Relaxed surfaces of La2AlScO6 (R-3)

Miller indices refer to the conventional cell with roughly a = 5.6 Å, c = 13.5 Å. A slab's termination, or an adsorbate's site, needn't be the most stable one. Unless it was free, the lattice is the bulk crystal's, which may come from another functional.

A (11-20) slab (6 Al, 12 La, 36 O and 6 Sc atoms), relaxed in r2SCAN with the first 24 atoms held:
60
Lattice="5.5185 0 0 -0.1104 7.8425 0 0 0 32.1299" pbc="T T F"
O 4.218 3.677 13.029
O 1.146 0.269 13.163
O 1.558 3.653 13.393
O 4.004 0.244 13.528
O 5.417 5.964 14.307
Al 0 0 14.672
La 2.713 1.947 14.672
Sc -0.055 3.921 14.672
La 2.695 5.895 14.672
O -0.009 1.878 15.036
O 1.404 7.598 15.816
O 3.85 4.19 15.95
O 4.262 7.574 16.18
O 1.19 4.166 16.314
O 2.713 2.043 17.094
Sc 2.759 0 17.458
La -0.009 1.974 17.458
Al 2.704 3.921 17.458
La 5.417 5.869 17.458
O 2.695 5.8 17.823
O 4.218 3.677 18.602
O 1.146 0.269 18.736
O 1.558 3.653 18.967
O 4.004 0.244 19.101
O 1.956 3.875 8.108
O 3.858 0.042 8.208
O -0.01 5.981 8.893
La 2.77 5.918 9.02
La 2.806 1.925 9.108
Sc 0.198 3.958 9.068
O 0.014 1.863 9.246
Al 5.272 7.8 9.239
O 1.478 7.741 10.09
O 3.918 4.129 10.318
O 1.164 4.048 10.805
O 4.381 7.668 10.811
O 2.76 2.032 11.549
Sc 2.747 0.005 11.892
La -0.011 1.973 11.858
Al 2.728 3.893 11.861
La 5.413 5.798 11.886
O 2.683 5.786 12.171
O 5.429 5.978 19.959
Sc -0.043 3.916 20.238
La 2.699 5.965 20.244
Al 5.495 0.028 20.269
La 2.716 1.948 20.272
O 5.462 1.889 20.581
O 3.731 4.096 21.319
O 1.43 7.715 21.325
O 4.195 7.635 21.812
O 1.116 4.023 22.04
O 2.69 2.058 22.884
Al 2.84 3.963 22.891
La 5.416 1.996 23.022
La 5.343 5.846 23.11
Sc 2.396 7.806 23.062
O 2.603 5.782 23.237
O 4.364 3.879 23.922
O 0.748 0.046 24.022
